Relaxed point defects in Hg2SnSiP4 (I-4)

Each is one defect in a periodic cell, named by the atoms that it adds and removes. Nearby atoms may have rearranged, and its site needn't be the most stable one. Unless it was free, the lattice is the bulk crystal's, which may come from another functional.

Hg in place of one P atom (Hg13P23Si6Sn6, charge -2, atomic moments summing to 0.5 μB), loosely relaxed in r2SCAN:
48
Lattice="2.8907 -8.6722 -5.5608 2.8907 8.6722 -5.5608 8.6722 -2.8907 5.5608" pbc="T T T"
Hg 5.676 -2.906 -8.386
Si 8.68 -0.08 -8.393
Hg 5.743 2.912 -8.199
P 7.286 -1.331 -7.171
P 4.149 1.238 -7.087
P 4.136 -4.462 -7.03
Sn 5.845 0.061 -5.611
Sn 5.806 5.703 -5.551
Sn 5.65 -5.777 -5.497
Hg 8.47 -2.773 -5.514
Hg 2.958 2.852 -5.532
P 10.319 -1.645 -4.184
P 12.842 -4.228 -4.121
P 4.475 -1.569 -4.135
P 4.436 -7.374 -3.993
P 6.98 -4.198 -4.046
P 4.432 4.265 -4.018
Hg 7.101 1.664 -3.871
Hg 8.697 -5.718 -2.861
Hg 8.942 -0.021 -2.888
Si 5.697 -2.877 -2.766
Si 11.547 -2.911 -2.849
Hg 2.984 0.024 -2.803
Hg 8.64 5.718 -2.762
Si 5.671 3.04 -2.579
P 7.223 -7.467 -1.646
P 7.13 -1.534 -1.592
P 10.295 -10.031 -1.522
P 10.211 -4.168 -1.522
P 1.417 -1.612 -1.509
P 4.547 -4.277 -1.396
P 10.32 1.617 -1.438
P 4.37 1.678 -1.379
P 7.019 4.332 -1.326
Sn 8.723 -8.718 -0.061
Hg 5.8 -0.003 -0.061
Sn 8.656 2.901 -0.052
Hg 6.033 -6.009 0.008
Hg 11.484 -5.749 0.044
Sn 8.637 -2.85 -0.024
Hg 0.08 -0.054 -0.007
P 4.215 -1.359 1.431
P 7.399 1.318 1.449
P 9.945 -7.139 1.503
P 7.423 -4.45 1.497
P 9.984 -1.321 1.485
Si 8.703 -5.772 2.794
Si 8.681 -0.01 2.754

Hg in place of one Sn atom (Hg13P24Si6Sn5, charge -2), relaxed in r2SCAN:
48
Lattice="2.8907 -8.6722 -5.5608 2.8907 8.6722 -5.5608 8.6722 -2.8907 5.5608" pbc="T T T"
Hg 5.78 -0.01 -11.069
Si 8.686 -0.059 -8.377
Hg 5.846 -2.87 -8.332
Hg 5.732 2.862 -8.301
P 4.218 -4.472 -7.069
P 7.355 -1.273 -7.101
P 4.19 1.278 -7.08
Sn 5.789 -5.782 -5.585
Hg 8.623 -2.836 -5.607
Hg 5.773 -0.004 -5.589
Sn 11.529 0.009 -5.575
Hg 2.918 2.819 -5.584
Sn 5.785 5.744 -5.581
Hg 2.943 -2.891 -5.494
Hg 8.634 2.838 -5.471
P 4.514 -7.346 -4.075
P 7.062 -4.207 -4.083
P 12.822 -4.206 -4.051
P 4.511 -1.577 -4.054
P 10.216 -1.552 -4.095
P 4.505 4.179 -4.085
P 7.053 1.536 -4.042
Si 5.728 -2.918 -2.786
Si 11.531 -2.839 -2.797
Hg 2.942 -0.049 -2.782
Hg 8.665 0.055 -2.783
Si 5.838 2.887 -2.793
Si 11.556 2.887 -2.773
Hg 8.676 5.779 -2.773
Hg 8.663 -5.755 -2.749
P 10.244 -9.965 -1.476
P 7.082 -7.375 -1.508
P 4.466 -4.252 -1.475
P 10.263 -4.191 -1.482
P 1.315 -1.593 -1.472
P 7.111 -1.625 -1.512
P 4.477 1.607 -1.503
P 10.258 1.602 -1.455
P 7.095 4.215 -1.464
Sn 8.676 -2.899 -0.013
Hg 5.816 -0.003 -0.036
Sn 8.673 2.911 -0.012
P 4.22 -1.34 1.434
P 9.934 -7.1 1.478
P 7.387 -4.459 1.491
P 9.963 -1.339 1.508
P 7.38 1.334 1.486
Si 8.671 -0.002 2.773

Hg in place of one Sn atom (Hg13P24Si6Sn5, charge -1, atomic moments summing to 0.6 μB), relaxed in r2SCAN:
48
Lattice="2.8907 -8.6722 -5.5608 2.8907 8.6722 -5.5608 8.6722 -2.8907 5.5608" pbc="T T T"
Hg 5.781 -0.002 -11.081
Hg 5.816 -2.893 -8.349
Hg 5.748 2.87 -8.332
P 4.214 -4.469 -7.064
P 7.322 -1.259 -7.142
P 4.206 1.275 -7.11
Sn 5.793 -5.773 -5.587
Hg 8.593 -2.805 -5.618
Hg 2.931 2.802 -5.572
Sn 5.789 5.747 -5.577
Hg 2.938 -2.891 -5.494
Hg 5.782 0.009 -5.542
Hg 8.643 2.836 -5.489
P 4.514 -7.34 -4.088
P 7.07 -4.193 -4.087
P 12.83 -4.21 -4.066
P 10.221 -1.547 -4.094
P 4.508 4.172 -4.083
P 4.492 -1.568 -4.049
P 7.066 1.558 -4.031
Si 5.8 -8.712 -2.831
Hg 8.659 -5.753 -2.76
Si 5.738 -2.909 -2.782
Si 11.526 -2.868 -2.807
Hg 2.929 -0.045 -2.764
Hg 8.666 0.033 -2.767
Si 5.825 2.888 -2.762
Si 11.562 2.88 -2.763
P 10.248 -9.969 -1.482
P 7.085 -7.369 -1.512
P 4.466 -4.248 -1.482
P 10.26 -4.201 -1.484
P 1.314 -1.599 -1.464
P 7.109 -1.62 -1.502
P 4.476 1.597 -1.489
P 10.249 1.583 -1.457
P 7.097 4.235 -1.458
Sn 8.647 -8.666 -0.021
Sn 8.682 -2.905 -0.008
Hg 5.816 -0.007 -0.021
Sn 8.661 2.903 0.001
P 4.222 -1.348 1.446
P 9.94 -7.103 1.479
P 7.388 -4.471 1.49
P 9.969 -1.345 1.509
P 7.375 1.33 1.494
Hg 5.799 -2.896 2.785
Si 8.674 -0.002 2.774

Si in place of one Hg atom (Hg11P24Si7Sn6, charge +2), relaxed in r2SCAN:
48
Lattice="2.8907 -8.6722 -5.5608 2.8907 8.6722 -5.5608 8.6722 -2.8907 5.5608" pbc="T T T"
Si 8.619 -0.072 -8.365
Hg 5.847 -2.877 -8.337
Hg 5.732 2.908 -8.345
P 4.214 -4.443 -7.092
P 4.225 1.319 -7.057
P 7.344 -1.329 -7.003
Sn 5.753 -5.778 -5.637
Hg 2.891 -2.883 -5.557
Sn 5.757 -0.001 -5.559
Hg 2.91 2.887 -5.55
Hg 8.653 2.88 -5.56
Hg 8.646 -2.973 -5.515
Sn 11.516 0.006 -5.533
Sn 5.784 5.796 -5.522
P 4.345 -7.459 -4.216
P 12.999 -4.112 -4.209
P 7.011 -4.273 -4.052
P 4.443 -1.559 -4.058
P 10.234 -1.577 -4.078
P 7.067 1.56 -4.081
P 4.489 4.206 -4.072
Hg 8.675 -5.775 -2.758
Si 5.741 -2.901 -2.795
Si 11.61 -2.836 -2.833
Hg 2.903 0.034 -2.754
Hg 8.63 -0.007 -2.777
Si 5.787 2.875 -2.783
Si 11.488 2.936 -2.78
Hg 8.694 5.739 -2.747
P 10.311 -4.205 -1.57
P 7.072 -7.378 -1.544
P 4.406 -4.195 -1.514
P 7.087 -1.612 -1.501
P 4.486 1.574 -1.463
P 10.25 1.554 -1.515
P 7.105 4.176 -1.469
P 10.356 -10.081 -1.355
P 1.207 -1.452 -1.366
Sn 8.715 -2.901 -0.08
Hg 5.846 0.004 0.03
Sn 8.709 2.854 -0.043
Si 11.557 5.781 -0.002
P 7.368 -4.426 1.435
P 9.942 -7.049 1.493
P 9.997 -1.358 1.459
P 4.226 -1.329 1.519
P 7.421 1.319 1.539
Si 8.745 -0.045 2.774

Si in place of one Hg atom (Hg11P24Si7Sn6, charge +1, atomic moments summing to 0.5 μB), relaxed in r2SCAN:
48
Lattice="2.8907 -8.6722 -5.5608 2.8907 8.6722 -5.5608 8.6722 -2.8907 5.5608" pbc="T T T"
Hg 5.858 -2.866 -8.357
Si 8.581 -0.046 -8.403
Hg 5.717 2.918 -8.362
P 4.215 -4.438 -7.102
P 4.223 1.315 -7.057
P 7.345 -1.314 -7.011
Sn 5.733 -5.789 -5.638
Sn 5.754 -0.005 -5.556
Hg 8.677 -2.948 -5.518
Hg 2.914 2.884 -5.531
Hg 8.646 2.885 -5.507
P 4.295 -7.468 -4.253
P 13.004 -4.094 -4.225
P 7.022 -4.26 -4.092
P 10.267 -1.537 -4.109
P 7.061 1.546 -4.056
P 4.512 4.199 -4.068
P 4.446 -1.568 -4.048
Si 11.608 -2.823 -2.858
Hg 8.648 -5.787 -2.751
Si 5.761 -2.916 -2.801
Hg 8.667 -0.012 -2.776
Si 5.78 2.867 -2.765
Hg 2.885 0.008 -2.728
Si 11.517 2.954 -2.744
Hg 8.719 5.778 -2.707
P 6.957 -7.317 -1.579
P 10.311 -4.208 -1.586
P 4.465 -4.248 -1.525
P 7.095 -1.614 -1.502
P 10.261 1.566 -1.495
P 7.115 4.171 -1.47
P 4.479 1.563 -1.45
P 10.367 -10.07 -1.318
P 1.239 -1.494 -1.311
Sn 8.619 -8.583 -0.065
Sn 8.713 -2.917 -0.078
Hg 11.549 -5.783 0.013
Sn 2.937 -2.924 -0.003
Hg 5.831 -0.022 0.049
Sn 8.706 2.853 -0.024
P 9.919 -7.026 1.515
P 7.374 -4.423 1.467
P 9.996 -1.369 1.464
P 4.206 -1.346 1.53
P 7.417 1.301 1.552
Si 8.736 -0.066 2.793
Si 8.669 -2.908 5.488

Sn in place of one Hg atom (Hg11P24Si6Sn7, charge +2), loosely relaxed in r2SCAN:
48
Lattice="2.8907 -8.6722 -5.5608 2.8907 8.6722 -5.5608 8.6722 -2.8907 5.5608" pbc="T T T"
Sn 5.778 -0.006 -11.117
Hg 5.86 -2.918 -8.305
Si 8.665 -0.055 -8.34
Hg 5.718 2.943 -8.298
P 4.21 -4.457 -7.067
P 4.219 1.305 -7.057
P 7.354 -1.317 -7.022
Sn 5.795 -5.758 -5.623
Hg 2.897 -2.881 -5.555
Sn 5.771 -0.004 -5.568
Hg 2.899 2.877 -5.553
Hg 8.659 2.873 -5.55
Hg 8.662 -2.937 -5.523
Sn 11.509 0.021 -5.54
Sn 5.806 5.762 -5.538
P 4.465 -7.34 -4.083
P 7.047 -4.24 -4.059
P 12.874 -4.235 -4.087
P 4.466 -1.563 -4.073
P 10.243 -1.569 -4.075
P 7.072 1.556 -4.081
P 4.488 4.197 -4.084
Hg 8.677 -5.765 -2.762
Si 5.76 -2.894 -2.795
Si 11.564 -2.855 -2.796
Hg 8.637 -0.006 -2.774
Hg 2.94 0.053 -2.795
Si 5.785 2.874 -2.795
Si 11.501 2.891 -2.807
Hg 8.652 5.722 -2.791
P 10.24 -9.983 -1.481
P 7.088 -7.366 -1.523
P 4.447 -4.2 -1.502
P 10.272 -4.199 -1.522
P 1.32 -1.569 -1.492
P 7.089 -1.599 -1.498
P 4.489 1.579 -1.472
P 10.246 1.556 -1.507
P 7.088 4.184 -1.48
Sn 8.685 -2.893 -0.052
Sn 8.66 2.84 -0.057
Hg 5.823 -0.01 0.02
P 9.948 -7.072 1.474
P 7.369 -4.441 1.452
P 4.207 -1.33 1.495
P 9.978 -1.347 1.47
P 7.387 1.324 1.513
Si 8.723 -0.006 2.751
